Relaxed point defects in AgLi3Y4Se2S6 (R-3m)

Each is one defect in a periodic cell, named by the atoms that it adds and removes. Nearby atoms may have rearranged, and its site needn't be the most stable one. Unless it was free, the lattice is the bulk crystal's, which may come from another functional.

One Li vacancy (Ag8Li23S48Se16Y32, charge -1), relaxed in r2SCAN:
127
Lattice="-7.9378 4.5829 12.5684 -7.9378 -4.5829 -12.5684 0 -9.1657 12.5684" pbc="T T T"
Se -7.932 -4.571 -7.741
Li -9.918 -5.706 -6.276
Ag -11.906 -2.28 -6.254
Li -7.939 -2.29 -6.28
S -7.939 -6.856 -4.651
S -9.91 -3.42 -4.636
S -5.958 -3.437 -4.644
Y -5.956 -8.017 -3.146
Y -11.909 -4.562 -3.134
Y -7.943 -4.575 -3.138
Y -3.971 -4.58 -3.134
Y -13.884 -1.124 -3.075
Y -9.931 -1.125 -3.072
S -9.911 -5.723 -1.629
S -5.961 -5.723 -1.63
S -7.919 -2.303 -1.621
Se -7.943 -9.155 -1.469
Se -11.908 -2.306 -1.454
Se -3.968 -2.291 -1.457
Li -7.939 -6.874 0.004
Ag -3.968 -6.875 0.014
Li -13.893 -3.406 0.005
Li -9.941 -3.419 0.013
Li -5.96 -3.43 0.01
Li -1.98 -3.43 0.011
Ag -15.746 0.004 0.011
Ag -8.069 -0.002 0.02
Li -3.97 0.001 0.004
Se -7.935 -4.592 1.476
S -7.959 -11.445 1.627
S -9.917 -8.024 1.638
S -5.969 -8.022 1.638
S -11.906 -4.594 1.638
S -3.97 -4.577 1.636
S -5.943 -1.154 1.646
S -2 -1.154 1.648
S -13.945 -1.198 1.675
S -9.875 -1.199 1.675
Y -7.936 -9.172 3.146
Y -11.907 -2.284 3.1
Y -9.933 1.124 3.084
Y -5.954 1.136 3.145
Y -1.987 1.138 3.145
Y -9.92 -5.729 3.154
Y -5.947 -5.736 3.156
Y -1.994 -5.738 3.155
Y -7.931 -2.302 3.176
Y -3.971 -2.296 3.156
Y -0.013 -2.302 3.176
S -5.968 -10.325 4.645
S -11.91 -0.012 4.623
S -9.92 -10.309 4.653
S -7.938 -6.89 4.661
S -13.872 -3.44 4.659
S -9.944 -3.442 4.661
S -5.935 -3.447 4.676
S -2.005 -3.448 4.675
S -3.97 -0.005 4.661
Se -11.908 -6.882 4.829
Se -3.971 -6.888 4.835
Se -7.944 0.012 4.827
Li -13.88 -8.028 6.311
Li -9.935 -8.027 6.31
Li -5.959 -8.041 6.285
Ag -15.857 -4.581 6.293
Li -11.908 -4.583 6.29
Ag -7.958 -4.58 6.29
Li -3.97 -4.583 6.289
Li -13.881 -1.136 6.267
Li -9.936 -1.135 6.266
Li -5.957 -1.122 6.292
Ag -11.913 2.284 6.261
Li -7.94 2.293 6.289
Se -7.947 -9.175 7.749
Se -11.908 -2.282 7.747
Se -3.97 -2.276 7.743
S -3.969 -9.159 7.917
S -13.873 -5.724 7.917
S -9.944 -5.724 7.918
S -5.936 -5.715 7.902
S -2.005 -5.717 7.901
S -7.94 -2.275 7.916
S -9.922 1.147 7.925
S -5.969 1.163 7.931
S -11.907 -9.152 7.955
Y -5.955 -10.299 9.431
Y -1.984 -10.3 9.432
Y -7.928 -6.864 9.4
Y -3.969 -6.866 9.422
Y -0.011 -6.862 9.4
Y -9.922 -3.434 9.423
Y -5.947 -3.425 9.421
Y -1.994 -3.427 9.421
Y -7.934 0.005 9.428
Y -11.907 -6.88 9.479
S -13.942 -7.965 10.902
S -9.87 -7.966 10.903
S -5.94 -8.009 10.929
S -1.998 -8.01 10.929
S -11.909 -4.57 10.94
S -3.97 -4.585 10.941
S -9.915 -1.138 10.937
S -5.967 -1.14 10.941
S -7.955 2.277 10.947
Se -7.934 -4.572 11.098
Li -13.877 -5.753 12.561
Li -9.928 -5.764 12.563
Li -5.961 -5.733 12.565
Li -1.981 -5.733 12.565
Li -7.94 -2.291 12.572
Ag -3.976 -2.291 12.561
Se -11.908 -6.859 14.03
Se -3.972 -6.873 14.032
Se -7.944 -0.009 14.045
S -7.922 -6.86 14.197
S -9.912 -3.439 14.205
S -5.963 -3.442 14.208
Y -13.885 -8.038 15.651
Y -11.907 -4.6 15.709
Y -7.945 -4.586 15.716
Y -3.969 -4.585 15.711
Y -5.957 -1.147 15.721
S -9.91 -5.744 17.213
S -5.957 -5.727 17.22
S -7.938 -2.306 17.23
Li -9.923 -3.459 18.853
Se -7.934 -4.592 20.318
